Relaxed surfaces of AlSbSe3 (Cmc21)

Miller indices refer to the conventional cell with roughly a = 4.0 Å, b = 23.3 Å, c = 6.5 Å. A slab's termination, or an adsorbate's site, needn't be the most stable one. Unless it was free, the lattice is the bulk crystal's, which may come from another functional.

A (010) slab with H added as an adsorbate (4 Al, 1 H, 4 Sb and 12 Se atoms, net moment 0.8 μB), relaxed in r2SCAN+rVV10 with the first 10 atoms held:
21
Lattice="3.9694 6.3364 0 -3.9694 6.3364 0 0 0 22.4597" pbc="T T F"
Se 0 4.192 5.906
Se 0 10.529 5.906
Se -1.985 7.233 6.37
Se 1.985 7.233 6.37
Al -1.985 9.5 6.962
Al 1.985 9.5 6.962
Sb 0 5.951 7.944
Sb 0 12.287 7.944
Se -1.985 4.186 9.095
Se 1.985 4.186 9.095
H 0.002 10.151 10.755
Se -1.888 7.269 10.86
Se 1.924 7.268 10.861
Sb 0.002 2.632 11.887
Sb 0.003 9.036 12.081
Al -1.903 6.21 13
Al 1.941 6.208 13.003
Se -1.992 3.906 13.509
Se 2.018 3.905 13.517
Se 0.017 0.923 13.943
Se 0.017 6.947 14.265

A (010) slab with H added as an adsorbate (4 Al, 1 H, 4 Sb and 12 Se atoms, net moment 1 μB), relaxed in r2SCAN+rVV10 with the first 10 atoms held:
21
Lattice="3.9694 6.3364 0 -3.9694 6.3364 0 0 0 22.4597" pbc="T T F"
Se 0 4.192 5.906
Se 0 10.529 5.906
Se -1.985 7.233 6.37
Se 1.985 7.233 6.37
Al -1.985 9.5 6.962
Al 1.985 9.5 6.962
Sb 0 5.951 7.944
Sb 0 12.287 7.944
Se -1.985 4.186 9.095
Se 1.985 4.186 9.095
Se -1.896 7.332 10.57
Se 2.236 7.261 10.728
Sb -0.176 9.221 11.558
Sb -0.121 2.835 11.765
Al -1.923 6.413 12.738
Al 1.995 6.529 12.966
Se -2.031 4.127 13.256
Se -0.047 7.637 13.753
Se 0.101 1.182 13.859
Se 1.798 4.348 13.871
H 0.666 4.777 14.73

A (010) slab (4 Al, 4 Sb and 12 Se atoms), relaxed in r2SCAN+rVV10 with the first 10 atoms held:
20
Lattice="3.9694 6.3364 0 -3.9694 6.3364 0 0 0 22.4597" pbc="T T F"
Se 0 4.192 5.906
Se 0 10.529 5.906
Se -1.985 7.233 6.37
Se 1.985 7.233 6.37
Al -1.985 9.5 6.962
Al 1.985 9.5 6.962
Sb 0 5.951 7.944
Sb 0 12.287 7.944
Se -1.985 4.186 9.095
Se 1.985 4.186 9.095
Se -1.986 7.342 10.594
Se 1.986 7.339 10.589
Sb 0.007 2.81 11.706
Sb 0.015 9.135 11.692
Al -1.984 6.328 12.719
Al 1.987 6.327 12.715
Se -1.983 4.053 13.305
Se 1.986 4.052 13.3
Se 0 1.053 13.744
Se 0.002 7.389 13.741
